Relaxed surfaces of GeGa10Zn3As14 (C2)

Miller indices refer to the conventional cell with roughly a = 12.7 Å, b = 5.7 Å, c = 17.9 Å, beta = 98.1°. A slab's termination, or an adsorbate's site, needn't be the most stable one. Unless it was free, the lattice is the bulk crystal's, which may come from another functional.

A (11-3) slab (42 As, 30 Ga, 3 Ge and 9 Zn atoms), relaxed in r2SCAN with the first 42 atoms held:
84
Lattice="6.924 0 0 -2.35 22.8509 0 0 0 23.9853" pbc="T T F"
As 3.349 7.265 5.375
As -1.253 13.743 5.401
As 1.014 0.792 5.519
As 5.659 4.058 5.548
As 1.007 10.478 5.628
As 3.462 17.079 5.626
As 1.072 20.438 5.627
Zn 3.149 19.386 6.149
Ga 0.849 3.099 6.221
Ga 5.425 6.392 6.165
Ga 3.187 9.483 6.194
Ga 0.805 12.864 6.214
Ga -1.395 15.991 6.165
Ga 0.786 22.745 6.213
Zn 2.421 6.623 7.596
Zn 4.689 13.123 7.601
Ga 0.039 0.061 7.67
Ga 4.641 3.315 7.663
Ge -0.014 9.773 7.728
Ga 2.355 16.333 7.666
Ga 0.01 19.625 7.665
As 4.653 0.868 7.806
As 2.336 4.165 7.775
As 0.052 7.33 7.778
As 4.624 10.66 7.752
As 2.347 13.872 7.753
As 0.023 17.146 7.766
As 4.608 20.445 7.773
Zn 3.465 0.007 9.749
Ga 1.165 3.256 9.741
As 5.771 4.092 9.743
As 3.443 7.344 9.744
Ga 3.463 9.777 9.729
As 1.137 10.591 9.744
Ga 1.146 13.049 9.721
As -1.176 13.877 9.736
As 3.423 17.14 9.748
Ga 3.432 19.585 9.729
As 1.131 20.42 9.741
As 1.165 0.813 9.76
Ga 5.748 6.553 9.776
Ga -1.195 16.351 9.77
Ga 6.892 0.038 11.735
Ga 4.606 3.28 11.742
Ga 2.289 6.515 11.719
Zn 0.004 9.782 11.747
Ge 4.599 13.04 11.718
As 2.291 13.868 11.748
Zn 2.273 16.323 11.72
Ga -0.022 19.586 11.717
As 4.573 20.416 11.749
As 4.568 0.819 11.765
As 2.272 4.051 11.79
As -0.02 7.339 11.782
As 4.604 10.593 11.759
As -0.028 17.137 11.767
As 1.163 0.898 13.707
As 5.793 4.076 13.735
As 3.473 7.367 13.711
As 1.178 10.613 13.726
As -1.168 13.844 13.718
As 3.473 17.182 13.737
As 1.112 20.442 13.713
Ga 3.469 0.045 13.842
Ga 5.795 6.529 13.826
Ga 1.172 13.055 13.804
Ga -1.133 16.31 13.787
Ga 3.439 19.667 13.841
Zn 1.219 3.362 13.941
Ga 3.497 9.839 13.883
Ga 4.254 3.122 15.318
Ga 2.016 6.299 15.323
Ga -0.29 9.541 15.312
Zn 4.237 12.876 15.331
Ge 1.998 16.107 15.268
Zn -0.271 19.282 15.305
Ga 4.19 22.762 15.289
As 4.607 20.457 15.82
As 4.565 10.563 15.941
As -0.102 16.971 15.946
As 4.425 0.787 15.999
As -0.125 7.23 15.969
As 2.117 13.846 15.956
As 2.196 4.049 16.099

A (11-3) slab (42 As, 30 Ga, 3 Ge and 9 Zn atoms), relaxed in r2SCAN with the first 42 atoms held:
84
Lattice="6.924 0 0 -2.35 22.8509 0 0 0 23.9853" pbc="T T F"
As 2.219 4.058 5.414
As 4.457 0.798 5.506
As -0.109 7.244 5.53
As 2.123 13.852 5.538
As -0.091 16.985 5.548
As 4.574 10.57 5.552
As 4.613 20.46 5.65
Zn 4.248 12.886 6.149
Ga 4.284 3.132 6.176
Ga 2.034 6.314 6.165
Ga -0.277 9.557 6.179
Ge 2.008 16.114 6.218
Zn -0.263 19.3 6.177
Ga 4.224 22.764 6.2
Zn 1.248 3.373 7.579
Ga 3.509 9.854 7.615
Ga 3.451 19.672 7.633
Ga 3.505 0.06 7.669
Ga 5.821 6.55 7.682
Ga 1.186 13.07 7.698
Ga -1.115 16.326 7.711
As 3.487 17.19 7.744
As 1.196 0.907 7.781
As 5.821 4.096 7.756
As 3.495 7.381 7.773
As 1.188 10.628 7.767
As -1.155 13.858 7.759
As 1.128 20.455 7.767
Ga 6.918 0.018 9.727
As 4.611 0.832 9.749
Ga 4.612 3.281 9.721
As 2.297 4.073 9.734
Ga 2.298 6.517 9.742
As 0.001 7.359 9.733
Zn -0.007 9.788 9.729
As 4.61 10.608 9.739
Ge 4.604 13.054 9.75
Zn 2.28 16.336 9.75
As -0.014 17.149 9.737
Ga -0.017 19.596 9.75
As 4.581 20.401 9.735
As 2.302 13.887 9.756
Zn 3.446 0.004 11.708
Ga 1.15 3.267 11.733
Ga 5.744 6.542 11.685
Ga 3.442 9.77 11.723
As 1.11 10.581 11.746
Ga -1.178 16.337 11.702
As 3.43 17.121 11.738
Ga 3.409 19.563 11.733
As 1.133 0.801 11.756
As 5.741 4.077 11.766
As 3.424 7.327 11.778
Ga 1.152 13.045 11.75
As -1.185 13.858 11.788
As 1.101 20.413 11.76
As 4.617 0.852 13.677
As 2.308 4.152 13.719
As 0.029 7.315 13.703
As 4.598 10.642 13.721
As 2.338 13.859 13.735
As 0.021 17.136 13.716
As 4.579 20.425 13.703
Ga 0 0.041 13.836
Ga 4.61 3.298 13.842
Ge -0.039 9.758 13.761
Ga 2.354 16.322 13.818
Ga -0.018 19.613 13.833
Zn 2.395 6.608 13.92
Zn 4.672 13.1 13.917
Ga 0.819 3.081 15.268
Ga 5.403 6.38 15.32
Ga 3.168 9.467 15.286
Ga 0.791 12.852 15.271
Ga -1.393 15.977 15.316
Zn 3.115 19.384 15.336
Ga 0.752 22.732 15.273
As 0.988 10.465 15.856
As 3.467 17.078 15.85
As 1.041 20.427 15.871
As 0.982 0.775 15.98
As 5.634 4.046 15.95
As 3.335 7.258 16.131
As -1.257 13.736 16.101

A (11-3) slab with H added as an adsorbate (42 As, 30 Ga, 3 Ge, 1 H and 9 Zn atoms), relaxed in r2SCAN with the first 42 atoms held:
85
Lattice="6.924 0 0 -2.35 22.8509 0 0 0 23.9853" pbc="T T F"
As 2.219 4.058 5.414
As 4.457 0.798 5.506
As -0.109 7.244 5.53
As 2.123 13.852 5.538
As -0.091 16.985 5.548
As 4.574 10.57 5.552
As 4.613 20.46 5.65
Zn 4.248 12.886 6.149
Ga 4.284 3.132 6.176
Ga 2.034 6.314 6.165
Ga -0.277 9.557 6.179
Ge 2.008 16.114 6.218
Zn -0.263 19.3 6.177
Ga 4.224 22.764 6.2
Zn 1.248 3.373 7.579
Ga 3.509 9.854 7.615
Ga 3.451 19.672 7.633
Ga 3.505 0.06 7.669
Ga 5.821 6.55 7.682
Ga 1.186 13.07 7.698
Ga -1.115 16.326 7.711
As 3.487 17.19 7.744
As 1.196 0.907 7.781
As 5.821 4.096 7.756
As 3.495 7.381 7.773
As 1.188 10.628 7.767
As -1.155 13.858 7.759
As 1.128 20.455 7.767
Ga 6.918 0.018 9.727
As 4.611 0.832 9.749
Ga 4.612 3.281 9.721
As 2.297 4.073 9.734
Ga 2.298 6.517 9.742
As 0.001 7.359 9.733
Zn -0.007 9.788 9.729
As 4.61 10.608 9.739
Ge 4.604 13.054 9.75
Zn 2.28 16.336 9.75
As -0.014 17.149 9.737
Ga -0.017 19.596 9.75
As 4.581 20.401 9.735
As 2.302 13.887 9.756
Zn 3.438 0.011 11.703
Ga 1.144 3.259 11.727
Ga 5.739 6.537 11.681
Ga 3.437 9.764 11.719
As 1.106 10.575 11.746
Ga 1.145 13.039 11.744
Ga -1.2 16.33 11.7
Ga 3.429 19.566 11.739
As 1.121 20.409 11.742
As 1.125 0.802 11.764
As 5.737 4.079 11.766
As 3.421 7.321 11.78
As -1.191 13.852 11.784
As 3.406 17.116 11.763
As 4.61 0.85 13.688
As 2.292 4.141 13.722
As 0.022 7.31 13.701
As 4.59 10.637 13.717
As 2.325 13.856 13.724
As -0.028 17.1 13.74
Ga -0.075 19.568 13.697
As 4.564 20.412 13.741
Ga 0.001 0.025 13.824
Ga 4.599 3.297 13.827
Ge -0.049 9.752 13.761
Zn 2.384 6.597 13.92
Zn 4.656 13.095 13.915
Ga 2.323 16.319 13.854
Ga 0.804 3.081 15.286
Ga 5.391 6.378 15.318
Ga 3.158 9.464 15.282
Ga 0.779 12.85 15.264
Ga -1.503 15.995 15.346
Ga 0.731 22.846 15.294
Zn 3.262 19.213 15.356
As 1.166 20.468 15.651
As 5.612 4.042 15.945
As 0.98 10.462 15.854
As 0.939 0.767 16.006
As 3.311 16.931 16.012
As 3.324 7.255 16.129
As -1.269 13.732 16.086
H 0.25 20.042 16.77

A (11-3) slab with H added as an adsorbate (42 As, 30 Ga, 3 Ge, 1 H and 9 Zn atoms), relaxed in r2SCAN with the first 42 atoms held:
85
Lattice="6.924 0 0 -2.35 22.8509 0 0 0 23.9853" pbc="T T F"
As 3.349 7.265 5.375
As -1.253 13.743 5.401
As 1.014 0.792 5.519
As 5.659 4.058 5.548
As 1.007 10.478 5.628
As 3.462 17.079 5.626
As 1.072 20.438 5.627
Zn 3.149 19.386 6.149
Ga 0.849 3.099 6.221
Ga 5.425 6.392 6.165
Ga 3.187 9.483 6.194
Ga 0.805 12.864 6.214
Ga -1.395 15.991 6.165
Ga 0.786 22.745 6.213
Zn 2.421 6.623 7.596
Zn 4.689 13.123 7.601
Ga 0.039 0.061 7.67
Ga 4.641 3.315 7.663
Ge -0.014 9.773 7.728
Ga 2.355 16.333 7.666
Ga 0.01 19.625 7.665
As 4.653 0.868 7.806
As 2.336 4.165 7.775
As 0.052 7.33 7.778
As 4.624 10.66 7.752
As 2.347 13.872 7.753
As 0.023 17.146 7.766
As 4.608 20.445 7.773
Zn 3.465 0.007 9.749
Ga 1.165 3.256 9.741
As 5.771 4.092 9.743
As 3.443 7.344 9.744
Ga 3.463 9.777 9.729
As 1.137 10.591 9.744
Ga 1.146 13.049 9.721
As -1.176 13.877 9.736
As 3.423 17.14 9.748
Ga 3.432 19.585 9.729
As 1.131 20.42 9.741
As 1.165 0.813 9.76
Ga 5.748 6.553 9.776
Ga -1.195 16.351 9.77
Ga 6.881 0.044 11.729
Ga 4.597 3.271 11.737
Ga 2.286 6.504 11.707
Zn 0.002 9.772 11.743
Ge 4.598 13.033 11.714
As 2.29 13.86 11.749
Zn 2.259 16.311 11.715
Ga -0.017 19.589 11.715
As 4.579 20.414 11.744
As 4.554 0.811 11.781
As 2.269 4.056 11.788
As -0.021 7.332 11.783
As 4.607 10.587 11.757
As -0.037 17.137 11.774
As 1.148 0.884 13.721
As 5.785 4.055 13.737
As 3.471 7.356 13.702
As 1.179 10.601 13.722
As -1.169 13.834 13.715
As 3.448 17.15 13.749
Ga 3.383 19.626 13.736
As 1.087 20.412 13.75
Ga 3.459 0.02 13.844
Ga 5.787 6.508 13.821
Ga 1.167 13.041 13.801
Ga -1.148 16.297 13.788
Zn 1.217 3.344 13.916
Ga 3.497 9.826 13.877
Ga 4.241 3.098 15.323
Ga 2.009 6.287 15.312
Ga -0.292 9.524 15.303
Zn 4.237 12.862 15.327
Ge 1.97 16.078 15.291
Zn -0.203 19.202 15.342
Ga 4.166 22.836 15.296
As 4.639 20.471 15.701
As 4.568 10.55 15.933
As 4.39 0.765 16.031
As -0.129 7.216 15.963
As 2.114 13.817 15.96
As -0.145 16.904 15.991
As 2.185 4.038 16.085
H 3.698 20.01 16.787

A (11-3) slab with H added as an adsorbate (42 As, 30 Ga, 3 Ge, 1 H and 9 Zn atoms), relaxed in r2SCAN with the first 42 atoms held:
85
Lattice="6.924 0 0 -2.35 22.8509 0 0 0 23.9853" pbc="T T F"
As 3.349 7.265 5.375
As -1.253 13.743 5.401
As 1.014 0.792 5.519
As 5.659 4.058 5.548
As 1.007 10.478 5.628
As 3.462 17.079 5.626
As 1.072 20.438 5.627
Zn 3.149 19.386 6.149
Ga 0.849 3.099 6.221
Ga 5.425 6.392 6.165
Ga 3.187 9.483 6.194
Ga 0.805 12.864 6.214
Ga -1.395 15.991 6.165
Ga 0.786 22.745 6.213
Zn 2.421 6.623 7.596
Zn 4.689 13.123 7.601
Ga 0.039 0.061 7.67
Ga 4.641 3.315 7.663
Ge -0.014 9.773 7.728
Ga 2.355 16.333 7.666
Ga 0.01 19.625 7.665
As 4.653 0.868 7.806
As 2.336 4.165 7.775
As 0.052 7.33 7.778
As 4.624 10.66 7.752
As 2.347 13.872 7.753
As 0.023 17.146 7.766
As 4.608 20.445 7.773
Zn 3.465 0.007 9.749
Ga 1.165 3.256 9.741
As 5.771 4.092 9.743
As 3.443 7.344 9.744
Ga 3.463 9.777 9.729
As 1.137 10.591 9.744
Ga 1.146 13.049 9.721
As -1.176 13.877 9.736
As 3.423 17.14 9.748
Ga 3.432 19.585 9.729
As 1.131 20.42 9.741
As 1.165 0.813 9.76
Ga 5.748 6.553 9.776
Ga -1.195 16.351 9.77
Ga 6.895 0.021 11.74
Ga 4.598 3.263 11.72
Ga 2.273 6.514 11.698
Zn -0.007 9.788 11.746
Ge 4.597 13.046 11.717
As 2.286 13.863 11.748
Zn 2.267 16.313 11.714
Ga -0.028 19.583 11.719
As 4.569 0.806 11.776
As 2.291 4.064 11.759
As -0.031 7.341 11.796
As 4.597 10.602 11.761
As -0.029 17.134 11.765
As 4.566 20.401 11.761
As 1.151 0.84 13.745
As 5.786 4.084 13.723
As 3.473 7.408 13.686
As 1.148 10.613 13.745
As -1.18 13.839 13.726
As 3.468 17.161 13.725
As 1.112 20.408 13.723
Ga 3.461 0.004 13.835
Zn 1.151 3.273 13.752
Ga 5.783 6.536 13.839
Ga 1.16 13.056 13.804
Ga -1.137 16.302 13.784
Ga 3.482 9.885 13.878
Ga 3.44 19.639 13.864
Ga 4.451 2.946 15.329
Ga 1.962 6.556 15.332
Ga -0.345 9.604 15.339
Zn 4.24 12.845 15.339
Ge 1.99 16.092 15.259
Zn -0.311 19.288 15.31
Ga 4.228 22.627 15.315
As 2.398 4.19 15.71
As -0.104 16.965 15.936
As 4.524 20.339 15.926
As 4.44 0.671 16.044
As -0.196 7.271 16.031
As 4.484 10.535 15.999
As 2.118 13.836 15.953
H 1.669 3.713 16.937

A (11-3) slab with O added as an adsorbate (42 As, 30 Ga, 3 Ge, 1 O and 9 Zn atoms), relaxed in r2SCAN with the first 42 atoms held:
85
Lattice="6.924 0 0 -2.35 22.8509 0 0 0 23.9853" pbc="T T F"
As 2.219 4.058 5.414
As 4.457 0.798 5.506
As -0.109 7.244 5.53
As 2.123 13.852 5.538
As -0.091 16.985 5.548
As 4.574 10.57 5.552
As 4.613 20.46 5.65
Zn 4.248 12.886 6.149
Ga 4.284 3.132 6.176
Ga 2.034 6.314 6.165
Ga -0.277 9.557 6.179
Ge 2.008 16.114 6.218
Zn -0.263 19.3 6.177
Ga 4.224 22.764 6.2
Zn 1.248 3.373 7.579
Ga 3.509 9.854 7.615
Ga 3.451 19.672 7.633
Ga 3.505 0.06 7.669
Ga 5.821 6.55 7.682
Ga 1.186 13.07 7.698
Ga -1.115 16.326 7.711
As 3.487 17.19 7.744
As 1.196 0.907 7.781
As 5.821 4.096 7.756
As 3.495 7.381 7.773
As 1.188 10.628 7.767
As -1.155 13.858 7.759
As 1.128 20.455 7.767
Ga 6.918 0.018 9.727
As 4.611 0.832 9.749
Ga 4.612 3.281 9.721
As 2.297 4.073 9.734
Ga 2.298 6.517 9.742
As 0.001 7.359 9.733
Zn -0.007 9.788 9.729
As 4.61 10.608 9.739
Ge 4.604 13.054 9.75
Zn 2.28 16.336 9.75
As -0.014 17.149 9.737
Ga -0.017 19.596 9.75
As 4.581 20.401 9.735
As 2.302 13.887 9.756
Ga 3.268 19.506 11.632
Zn 3.473 0.022 11.711
As 1.179 0.836 11.719
Ga 1.166 3.288 11.732
As 5.764 4.106 11.743
Ga 5.755 6.546 11.677
Ga 3.459 9.742 11.716
As 1.128 10.544 11.746
Ga 1.163 13.008 11.74
Ga -1.152 16.326 11.725
As 3.434 7.306 11.78
As -1.168 13.84 11.793
As 3.435 17.081 11.82
As 0.971 20.412 11.792
As 4.68 1.019 13.61
As 2.315 4.15 13.74
As 0.064 7.264 13.695
As 4.636 10.561 13.719
As 2.39 13.758 13.722
As 3.914 20.755 13.713
Ga 0.056 0.272 13.79
Ga 4.642 3.417 13.823
Ge 0.001 9.697 13.761
As 0.043 16.966 13.837
Zn 2.426 6.59 13.933
Zn 4.723 13.005 13.911
Ga 2.395 16.208 13.896
Ga 0.205 19.423 13.922
O -1.637 19.846 14.605
Ga 0.998 22.738 15.195
Ga 0.923 2.982 15.313
Ga 3.239 9.355 15.283
Ga 0.897 12.695 15.267
Ga 5.495 6.306 15.354
Ga -1.387 15.724 15.407
As 2.028 20.445 15.389
Zn 4.151 18.621 15.54
As 1.06 10.329 15.863
As 1.153 0.617 15.974
As 5.715 3.964 15.973
As -1.167 13.488 16.123
As 3.387 16.559 16.149
As 3.409 7.162 16.151

A (11-3) slab with O added as an adsorbate (42 As, 30 Ga, 3 Ge, 1 O and 9 Zn atoms), relaxed in r2SCAN with the first 42 atoms held:
85
Lattice="6.924 0 0 -2.35 22.8509 0 0 0 23.9853" pbc="T T F"
As 3.349 7.265 5.375
As -1.253 13.743 5.401
As 1.014 0.792 5.519
As 5.659 4.058 5.548
As 1.007 10.478 5.628
As 3.462 17.079 5.626
As 1.072 20.438 5.627
Zn 3.149 19.386 6.149
Ga 0.849 3.099 6.221
Ga 5.425 6.392 6.165
Ga 3.187 9.483 6.194
Ga 0.805 12.864 6.214
Ga -1.395 15.991 6.165
Ga 0.786 22.745 6.213
Zn 2.421 6.623 7.596
Zn 4.689 13.123 7.601
Ga 0.039 0.061 7.67
Ga 4.641 3.315 7.663
Ge -0.014 9.773 7.728
Ga 2.355 16.333 7.666
Ga 0.01 19.625 7.665
As 4.653 0.868 7.806
As 2.336 4.165 7.775
As 0.052 7.33 7.778
As 4.624 10.66 7.752
As 2.347 13.872 7.753
As 0.023 17.146 7.766
As 4.608 20.445 7.773
Zn 3.465 0.007 9.749
Ga 1.165 3.256 9.741
As 5.771 4.092 9.743
As 3.443 7.344 9.744
Ga 3.463 9.777 9.729
As 1.137 10.591 9.744
Ga 1.146 13.049 9.721
As -1.176 13.877 9.736
As 3.423 17.14 9.748
Ga 3.432 19.585 9.729
As 1.131 20.42 9.741
As 1.165 0.813 9.76
Ga 5.748 6.553 9.776
Ga -1.195 16.351 9.77
As 4.655 20.364 11.646
Ga 4.458 22.799 11.592
Ga 2.248 6.463 11.715
Zn -0.022 9.799 11.742
Ge 4.587 13.072 11.724
As 2.287 13.912 11.75
Ga 0.067 19.564 11.711
As 4.586 0.879 11.78
Ga 4.561 3.348 11.751
As -0.046 7.358 11.788
As 4.583 10.625 11.763
Zn 2.299 16.369 11.76
As -0.019 17.132 11.789
As 2.18 3.971 11.895
As 1.217 0.065 13.691
As 3.398 7.431 13.696
As 1.121 10.684 13.721
As -1.195 13.894 13.735
Ga 3.553 19.756 13.715
As 1.267 20.46 13.698
As 5.653 4.155 13.797
Ga 5.717 6.606 13.827
Ga 1.141 13.118 13.797
Ga -1.14 16.352 13.816
As 3.499 17.28 13.813
Ga 3.671 0.046 13.856
Ga 3.431 9.897 13.865
Zn 1.04 3.443 14.145
O 0.554 1.413 14.731
Ga 1.913 6.468 15.341
Ga -0.388 9.659 15.298
Zn 4.171 12.962 15.333
Ge 1.959 16.233 15.322
Zn -0.071 19.364 15.306
As -1.945 21.159 15.259
Ga 4.014 3.362 15.359
Ga 6.163 0.455 15.677
As 4.462 10.646 15.938
As -0.233 7.361 15.972
As 2.059 13.956 15.952
As -0.165 17.087 16.01
As 3.955 1.012 16.139
As 2.035 4.267 16.257

A (11-3) slab (42 As, 30 Ga, 3 Ge and 9 Zn atoms), relaxed in r2SCAN with the first 42 atoms held:
84
Lattice="6.924 0 0 -2.35 22.8509 0 0 0 23.9853" pbc="T T F"
As 2.219 4.058 5.414
As 4.457 0.798 5.506
As -0.109 7.244 5.53
As 2.123 13.852 5.538
As -0.091 16.985 5.548
As 4.574 10.57 5.552
As 4.613 20.46 5.65
Zn 4.248 12.886 6.149
Ga 4.284 3.132 6.176
Ga 2.034 6.314 6.165
Ga -0.277 9.557 6.179
Ge 2.008 16.114 6.218
Zn -0.263 19.3 6.177
Ga 4.224 22.764 6.2
Zn 1.248 3.373 7.579
Ga 3.509 9.854 7.615
Ga 3.451 19.672 7.633
Ga 3.505 0.06 7.669
Ga 5.821 6.55 7.682
Ga 1.186 13.07 7.698
Ga -1.115 16.326 7.711
As 3.487 17.19 7.744
As 1.196 0.907 7.781
As 5.821 4.096 7.756
As 3.495 7.381 7.773
As 1.188 10.628 7.767
As -1.155 13.858 7.759
As 1.128 20.455 7.767
Ga 6.918 0.018 9.727
As 4.611 0.832 9.749
Ga 4.612 3.281 9.721
As 2.297 4.073 9.734
Ga 2.298 6.517 9.742
As 0.001 7.359 9.733
Zn -0.007 9.788 9.729
As 4.61 10.608 9.739
Ge 4.604 13.054 9.75
Zn 2.28 16.336 9.75
As -0.014 17.149 9.737
Ga -0.017 19.596 9.75
As 4.581 20.401 9.735
As 2.302 13.887 9.756
Zn 3.484 0.067 11.734
As 1.16 0.793 11.748
Ga 1.168 3.256 11.736
As 5.77 4.097 11.747
Ga 5.757 6.54 11.679
Ga 3.452 9.75 11.716
As 1.126 10.572 11.746
Ga -1.195 16.343 11.7
Ga 3.338 19.597 11.711
As 1.037 20.456 11.714
As 3.436 7.312 11.777
Ga 1.157 13.039 11.751
As -1.179 13.855 11.8
As 3.413 17.139 11.776
As 4.707 0.973 13.643
As 2.336 4.138 13.727
As 0.067 7.282 13.69
As 4.625 10.584 13.719
As 2.358 13.836 13.747
Ga 0.056 0.119 13.825
Ga 4.661 3.376 13.831
Ge -0.006 9.718 13.754
As -0.006 17 13.848
Ga 0.558 19.417 13.825
Zn 2.426 6.581 13.926
Zn 4.688 13.033 13.91
Ga 2.463 16.297 13.895
As 3.986 20.568 13.935
Zn 4.844 18.51 14.806
Ga 0.959 22.675 15.161
Ga 0.936 2.978 15.301
Ga 5.495 6.316 15.343
Ga 3.232 9.369 15.279
Ga 0.883 12.725 15.279
Ga -1.46 15.702 15.482
As 2.001 20.438 15.518
As 1.056 10.356 15.856
As 1.163 0.633 15.972
As 5.738 3.98 15.962
As 3.508 16.972 16.02
As 3.408 7.173 16.139
As -1.197 13.469 16.144
